Relaxed surfaces of Ti3NC4W2 (Pmma)

Miller indices refer to the conventional cell with roughly a = 25.8 Å, b = 3.0 Å, c = 5.2 Å. A slab's termination, or an adsorbate's site, needn't be the most stable one. Unless it was free, the lattice is the bulk crystal's, which may come from another functional.

A (011) slab (48 C, 12 N, 36 Ti and 24 W atoms), relaxed in RPBE:
120
Lattice="6.0397 0 0 0 26.0017 0 0 0 26.94" pbc="T T F"
W 0.001 18.086 7.708
W 3.025 18.087 7.707
W 0.001 20.917 7.708
W 3.025 20.916 7.707
C 1.514 16.77 8.273
C 4.533 16.77 8.289
C 1.514 22.233 8.273
C 4.533 22.233 8.289
C 1.513 19.501 8.467
C 4.533 19.501 8.47
Ti 0.013 15.587 9.276
Ti 3.015 15.588 9.28
Ti 0.013 23.415 9.276
Ti 3.015 23.415 9.28
N 1.509 14.297 10.018
C 4.536 14.267 9.971
N 1.509 24.706 10.018
C 4.536 24.736 9.971
W 1.514 18.093 10.144
W 4.532 18.091 10.145
W 1.514 20.91 10.144
W 4.532 20.911 10.145
Ti 3.022 13.111 10.92
Ti 3.022 25.892 10.92
Ti 6.039 13.127 10.952
C 0.005 16.802 10.986
C 3.022 16.805 10.987
C 0.005 19.501 10.997
C 3.021 19.501 10.996
C 0.005 22.201 10.986
C 3.022 22.198 10.987
Ti 6.039 25.876 10.952
C 1.509 1.234 11.617
C 1.509 11.767 11.617
N 4.531 1.202 11.657
N 4.531 11.799 11.657
Ti 1.518 15.554 11.837
Ti 4.532 15.552 11.831
Ti 1.518 23.449 11.837
Ti 4.532 23.451 11.831
Ti 3.018 2.417 12.583
Ti 6.032 2.435 12.551
Ti 3.018 10.584 12.583
Ti 6.032 10.565 12.551
N 0.001 14.273 12.649
C 3.023 14.269 12.648
N 0.001 24.729 12.649
C 3.023 24.734 12.648
W 0.006 18.077 12.765
W 3.02 18.075 12.767
W 0.006 20.925 12.765
W 3.02 20.928 12.767
C 1.51 3.774 13.264
C 4.525 3.783 13.264
C 1.51 9.226 13.264
C 4.525 9.217 13.264
C 1.513 19.501 13.329
C 4.533 19.501 13.322
Ti 1.51 0 13.47
Ti 4.53 0 13.47
Ti 1.51 13.001 13.47
Ti 4.53 13.001 13.47
C 1.507 6.5 13.611
C 4.527 6.5 13.618
C 1.511 16.775 13.676
C 4.535 16.784 13.676
C 1.511 22.227 13.676
C 4.535 22.218 13.676
W 0.001 5.074 14.173
W 3.014 5.076 14.175
W 0.001 7.927 14.173
W 3.014 7.925 14.175
N 3.019 1.273 14.291
C 6.037 1.268 14.292
N 3.019 11.728 14.291
C 6.037 11.733 14.292
Ti 0.002 15.418 14.357
Ti 3.028 15.436 14.389
Ti 0.002 23.584 14.357
Ti 3.028 23.566 14.389
Ti 1.502 2.553 15.103
Ti 4.529 2.551 15.109
Ti 1.502 10.448 15.103
Ti 4.529 10.45 15.109
C 1.511 14.235 15.322
N 4.529 14.203 15.283
C 1.511 24.768 15.322
N 4.529 24.8 15.283
C 3.016 6.5 15.943
C 6.039 6.5 15.944
Ti 3.021 0.126 15.988
Ti 6.038 0.11 16.02
C 3.016 3.801 15.954
C 6.038 3.804 15.953
C 3.016 9.2 15.954
C 6.038 9.197 15.953
Ti 3.021 12.875 15.988
Ti 6.038 12.891 16.02
W 1.506 5.092 16.796
W 4.528 5.09 16.795
W 1.506 7.909 16.796
W 4.528 7.91 16.795
N 1.511 1.296 16.922
N 1.511 11.705 16.922
C 4.524 1.266 16.969
C 4.524 11.735 16.969
Ti 0.006 2.587 17.66
Ti 3.007 2.586 17.664
Ti 0.006 10.414 17.66
Ti 3.007 10.414 17.664
C 1.508 6.5 18.473
C 4.527 6.5 18.47
C 1.506 3.769 18.667
C 4.528 3.769 18.65
C 1.506 9.232 18.667
C 4.528 9.232 18.65
W 3.019 5.085 19.232
W 6.035 5.086 19.233
W 3.019 7.916 19.232
W 6.035 7.915 19.233

A (011) slab with N added as an adsorbate (48 C, 13 N, 36 Ti and 24 W atoms), relaxed in RPBE with the first 98 atoms held:
121
Lattice="6.0397 0 0 0 26.0017 0 0 0 26.94" pbc="T T F"
W 0.001 18.086 6.458
W 3.025 18.087 6.457
W 0.001 20.917 6.458
W 3.025 20.916 6.457
C 1.514 16.77 7.023
C 4.533 16.77 7.039
C 1.514 22.233 7.023
C 4.533 22.233 7.039
C 1.513 19.501 7.217
C 4.533 19.501 7.22
Ti 0.013 15.587 8.026
Ti 3.015 15.588 8.03
Ti 0.013 23.415 8.026
Ti 3.015 23.415 8.03
C 4.536 14.267 8.721
C 4.536 24.736 8.721
N 1.509 14.297 8.768
N 1.509 24.706 8.768
W 1.514 18.093 8.894
W 4.532 18.091 8.895
W 1.514 20.91 8.894
W 4.532 20.911 8.895
Ti 3.022 13.111 9.67
Ti 6.039 13.127 9.702
C 0.005 16.802 9.736
C 3.022 16.805 9.737
C 0.005 19.501 9.747
C 3.021 19.501 9.746
C 0.005 22.201 9.736
C 3.022 22.198 9.737
Ti 3.022 25.892 9.67
Ti 6.039 25.876 9.702
C 1.509 1.234 10.367
N 4.531 1.202 10.407
C 1.509 11.767 10.367
N 4.531 11.799 10.407
Ti 1.518 15.554 10.587
Ti 4.532 15.552 10.581
Ti 1.518 23.449 10.587
Ti 4.532 23.451 10.581
Ti 3.018 2.417 11.333
Ti 6.032 2.435 11.301
Ti 3.018 10.584 11.333
Ti 6.032 10.565 11.301
N 0.001 14.273 11.399
C 3.023 14.269 11.398
N 0.001 24.729 11.399
C 3.023 24.734 11.398
W 0.006 18.077 11.515
W 3.02 18.075 11.517
W 0.006 20.925 11.515
W 3.02 20.928 11.517
C 1.51 3.774 12.014
C 4.525 3.783 12.014
C 1.51 9.226 12.014
C 4.525 9.217 12.014
C 1.513 19.501 12.079
C 4.533 19.501 12.072
Ti 1.51 0 12.22
Ti 4.53 0 12.22
Ti 1.51 13.001 12.22
Ti 4.53 13.001 12.22
C 1.507 6.5 12.361
C 4.527 6.5 12.368
C 1.511 16.775 12.426
C 4.535 16.784 12.426
C 1.511 22.227 12.426
C 4.535 22.218 12.426
W 0.001 5.074 12.923
W 3.014 5.076 12.925
W 0.001 7.927 12.923
W 3.014 7.925 12.925
N 3.019 1.273 13.041
C 6.037 1.268 13.042
N 3.019 11.728 13.041
C 6.037 11.733 13.042
Ti 0.002 15.418 13.107
Ti 3.028 15.436 13.139
Ti 0.002 23.584 13.107
Ti 3.028 23.566 13.139
Ti 1.502 2.553 13.853
Ti 4.529 2.551 13.859
Ti 1.502 10.448 13.853
Ti 4.529 10.45 13.859
N 4.529 14.203 14.033
N 4.529 24.8 14.033
C 1.511 14.235 14.072
C 1.511 24.768 14.072
Ti 3.021 0.126 14.738
C 3.016 3.801 14.704
C 6.038 3.804 14.703
C 3.016 6.5 14.693
C 6.039 6.5 14.694
C 3.016 9.2 14.704
C 6.038 9.197 14.703
Ti 3.021 12.875 14.738
Ti 6.038 0.11 14.77
Ti 6.038 12.891 14.77
W 1.495 5.088 15.534
W 4.54 5.086 15.532
W 1.495 7.913 15.535
W 4.54 7.914 15.532
N 1.515 1.299 15.673
C 4.522 1.27 15.718
N 1.515 11.702 15.674
C 4.522 11.73 15.719
Ti 0.004 2.596 16.427
Ti 3.006 2.593 16.412
Ti 0.004 10.405 16.427
Ti 3.006 10.407 16.413
C 1.505 6.5 17.163
C 4.53 6.499 17.156
C 1.492 3.782 17.427
C 4.543 3.776 17.413
C 1.492 9.217 17.428
C 4.543 9.223 17.413
W 3.02 5.1 17.94
W 3.02 7.899 17.94
W 6.034 5.146 18.077
W 6.033 7.852 18.075
N 6.025 6.497 19.485

A (011) slab with N added as an adsorbate (48 C, 13 N, 36 Ti and 24 W atoms), relaxed in RPBE with the first 98 atoms held:
121
Lattice="6.0397 0 0 0 26.0017 0 0 0 26.94" pbc="T T F"
W 0.001 18.086 6.458
W 3.025 18.087 6.457
W 0.001 20.917 6.458
W 3.025 20.916 6.457
C 1.514 16.77 7.023
C 4.533 16.77 7.039
C 1.514 22.233 7.023
C 4.533 22.233 7.039
C 1.513 19.501 7.217
C 4.533 19.501 7.22
Ti 0.013 15.587 8.026
Ti 3.015 15.588 8.03
Ti 0.013 23.415 8.026
Ti 3.015 23.415 8.03
C 4.536 14.267 8.721
C 4.536 24.736 8.721
N 1.509 14.297 8.768
N 1.509 24.706 8.768
W 1.514 18.093 8.894
W 4.532 18.091 8.895
W 1.514 20.91 8.894
W 4.532 20.911 8.895
Ti 3.022 13.111 9.67
Ti 6.039 13.127 9.702
C 0.005 16.802 9.736
C 3.022 16.805 9.737
C 0.005 19.501 9.747
C 3.021 19.501 9.746
C 0.005 22.201 9.736
C 3.022 22.198 9.737
Ti 3.022 25.892 9.67
Ti 6.039 25.876 9.702
C 1.509 1.234 10.367
N 4.531 1.202 10.407
C 1.509 11.767 10.367
N 4.531 11.799 10.407
Ti 1.518 15.554 10.587
Ti 4.532 15.552 10.581
Ti 1.518 23.449 10.587
Ti 4.532 23.451 10.581
Ti 3.018 2.417 11.333
Ti 6.032 2.435 11.301
Ti 3.018 10.584 11.333
Ti 6.032 10.565 11.301
N 0.001 14.273 11.399
C 3.023 14.269 11.398
N 0.001 24.729 11.399
C 3.023 24.734 11.398
W 0.006 18.077 11.515
W 3.02 18.075 11.517
W 0.006 20.925 11.515
W 3.02 20.928 11.517
C 1.51 3.774 12.014
C 4.525 3.783 12.014
C 1.51 9.226 12.014
C 4.525 9.217 12.014
C 1.513 19.501 12.079
C 4.533 19.501 12.072
Ti 1.51 0 12.22
Ti 4.53 0 12.22
Ti 1.51 13.001 12.22
Ti 4.53 13.001 12.22
C 1.507 6.5 12.361
C 4.527 6.5 12.368
C 1.511 16.775 12.426
C 4.535 16.784 12.426
C 1.511 22.227 12.426
C 4.535 22.218 12.426
W 0.001 5.074 12.923
W 3.014 5.076 12.925
W 0.001 7.927 12.923
W 3.014 7.925 12.925
N 3.019 1.273 13.041
C 6.037 1.268 13.042
N 3.019 11.728 13.041
C 6.037 11.733 13.042
Ti 0.002 15.418 13.107
Ti 3.028 15.436 13.139
Ti 0.002 23.584 13.107
Ti 3.028 23.566 13.139
Ti 1.502 2.553 13.853
Ti 4.529 2.551 13.859
Ti 1.502 10.448 13.853
Ti 4.529 10.45 13.859
N 4.529 14.203 14.033
N 4.529 24.8 14.033
C 1.511 14.235 14.072
C 1.511 24.768 14.072
Ti 3.021 0.126 14.738
C 3.016 3.801 14.704
C 6.038 3.804 14.703
C 3.016 6.5 14.693
C 6.039 6.5 14.694
C 3.016 9.2 14.704
C 6.038 9.197 14.703
Ti 3.021 12.875 14.738
Ti 6.038 0.11 14.77
Ti 6.038 12.891 14.77
W 4.529 5.096 15.544
W 1.506 7.918 15.548
W 4.529 7.93 15.539
W 1.506 5.115 15.569
N 1.512 1.305 15.659
C 4.525 1.274 15.735
N 1.511 11.712 15.672
C 4.524 11.743 15.717
Ti 3.022 2.575 16.396
Ti 6.03 2.575 16.392
Ti 0.006 10.426 16.408
Ti 3.007 10.427 16.412
C 1.508 6.511 17.215
C 4.527 6.542 17.241
C 4.528 3.774 17.385
C 1.507 9.246 17.406
C 4.528 9.255 17.4
C 1.508 3.618 17.606
W 3.072 5.115 18.007
W 5.984 5.116 18.008
W 3.022 7.94 17.988
W 6.032 7.939 17.988
N 1.507 4.17 18.922
